Relaxed surfaces of Pd6CaNb (Fm-3m)

Miller indices refer to the conventional cell with roughly a = 7.9 Å. A slab's termination, or an adsorbate's site, needn't be the most stable one. Unless it was free, the lattice is the bulk crystal's, which may come from another functional.

A (111) slab (3 Ca, 3 Nb and 18 Pd atoms), relaxed in PBEsol with the first 8 atoms held:
24
Lattice="5.5975 0 0 -2.7987 4.8475 0 0 0 26.4458" pbc="T T F"
Pd 0 1.616 12.08
Nb 2.799 1.616 12.08
Pd -1.399 4.04 12.08
Pd 1.399 4.04 12.08
Pd 1.399 0.808 14.365
Pd 4.198 0.808 14.365
Ca 0 3.232 14.365
Pd 2.799 3.232 14.365
Pd 1.415 0.817 7.463
Pd 4.183 0.817 7.463
Pd 2.799 3.214 7.463
Nb 0 3.232 7.719
Ca 0 0 9.736
Pd 2.799 0.004 9.794
Pd 1.403 2.422 9.794
Pd 4.194 2.422 9.794
Nb 0 0 16.696
Pd 2.799 0.034 16.656
Pd 1.429 2.407 16.656
Pd 4.169 2.407 16.656
Pd 0 1.592 18.82
Pd -1.42 4.051 18.82
Pd 1.42 4.051 18.82
Ca 2.799 1.616 19.352

A (110) slab (4 Ca, 4 Nb and 24 Pd atoms), relaxed in PBEsol:
32
Lattice="5.5975 0 0 0 7.916 0 0 0 26.2149" pbc="T T F"
Pd 1.413 1.751 7.669
Pd 4.185 1.751 7.669
Ca 2.799 4.161 8.511
Pd 0 7.764 8.882
Pd 0 3.946 9.036
Nb 2.799 0.13 9.155
Pd 1.425 2.047 10.322
Pd 4.172 2.047 10.322
Pd 1.425 5.936 10.263
Pd 4.172 5.936 10.263
Ca 0 0.013 11.682
Pd 2.799 0 11.739
Nb 0 4.024 11.688
Pd 2.799 3.999 11.662
Pd 1.4 1.996 13.101
Pd 4.198 1.996 13.101
Pd 1.399 5.954 13.114
Pd 4.198 5.954 13.114
Nb 2.799 0.066 14.527
Pd 0 3.958 14.476
Ca 2.799 3.971 14.532
Pd 0 0.041 14.553
Pd 1.374 6.005 15.893
Pd 4.224 6.005 15.893
Pd 1.374 1.978 15.951
Pd 4.224 1.978 15.951
Nb 0 4.088 17.06
Pd 2.799 7.904 17.179
Pd 2.799 3.806 17.333
Ca 0 0.203 17.704
Pd 1.386 5.709 18.546
Pd 4.212 5.709 18.546

A (100) slab (3 Ca, 3 Nb and 18 Pd atoms), relaxed in PBEsol with the first 8 atoms held:
24
Lattice="5.5975 0 0 0 5.5975 0 0 0 24.915" pbc="T T F"
Nb 0 0 11.468
Pd 2.799 0 11.468
Pd 0 2.799 11.468
Ca 2.799 2.799 11.468
Pd 1.399 1.399 13.447
Pd 4.198 1.399 13.447
Pd 1.399 4.198 13.447
Pd 4.198 4.198 13.447
Ca 0 0 7.017
Pd 2.799 0 7.583
Pd 0 2.799 7.583
Nb 2.799 2.799 7.778
Pd 1.37 1.37 9.447
Pd 4.228 1.37 9.447
Pd 1.37 4.228 9.447
Pd 4.228 4.228 9.447
Ca 0 0 15.443
Pd 2.799 0 15.429
Pd 0 2.799 15.429
Nb 2.799 2.799 15.558
Pd 1.443 1.443 17.36
Pd 4.155 1.443 17.36
Pd 1.443 4.155 17.36
Pd 4.155 4.155 17.36

A (331) slab (6 Ca, 6 Nb and 36 Pd atoms), relaxed in PBEsol with the first 16 atoms held:
48
Lattice="5.5975 0 0 2.7987 12.1994 0 0 0 25.0083" pbc="T T F"
Pd 2.799 3.852 11.142
Nb 5.597 3.852 11.142
Pd 4.198 9.952 11.142
Pd 6.997 9.952 11.142
Ca 0 0 12.05
Pd 2.799 0 12.05
Pd 1.399 6.1 12.05
Pd 4.198 6.1 12.05
Pd 1.399 2.247 12.958
Pd 4.198 2.247 12.958
Nb 2.799 8.347 12.958
Pd 5.597 8.347 12.958
Ca 2.799 4.495 13.866
Pd 5.597 4.495 13.866
Pd 4.198 10.594 13.866
Pd 6.997 10.594 13.866
Pd 5.597 7.083 7.539
Pd 1.417 0.742 7.681
Pd 4.18 0.742 7.681
Nb 2.799 7.209 7.846
Ca 2.799 3.265 8.029
Pd 4.191 9.359 8.331
Pd 7.004 9.359 8.331
Pd 5.597 3.213 8.572
Pd 1.422 5.451 9.255
Pd 4.176 5.451 9.255
Pd 2.799 11.469 9.339
Nb 5.597 11.573 9.421
Pd 1.43 1.637 10.223
Pd 4.168 1.637 10.223
Ca 5.597 7.726 10.19
Pd 2.799 7.717 10.259
Nb 2.799 0.59 14.79
Pd 5.597 0.705 14.793
Pd 4.198 6.773 14.759
Pd 6.997 6.773 14.759
Pd 2.799 8.983 15.625
Pd 1.363 2.912 15.718
Pd 4.235 2.912 15.718
Ca 5.597 9.021 15.915
Nb 5.597 5.17 16.352
Pd 4.18 11.356 16.517
Pd 7.015 11.356 16.517
Pd 2.799 4.966 16.655
Pd 2.799 1.312 17.307
Pd 4.2 7.062 17.44
Pd 6.994 7.062 17.44
Ca 5.597 1.443 17.749
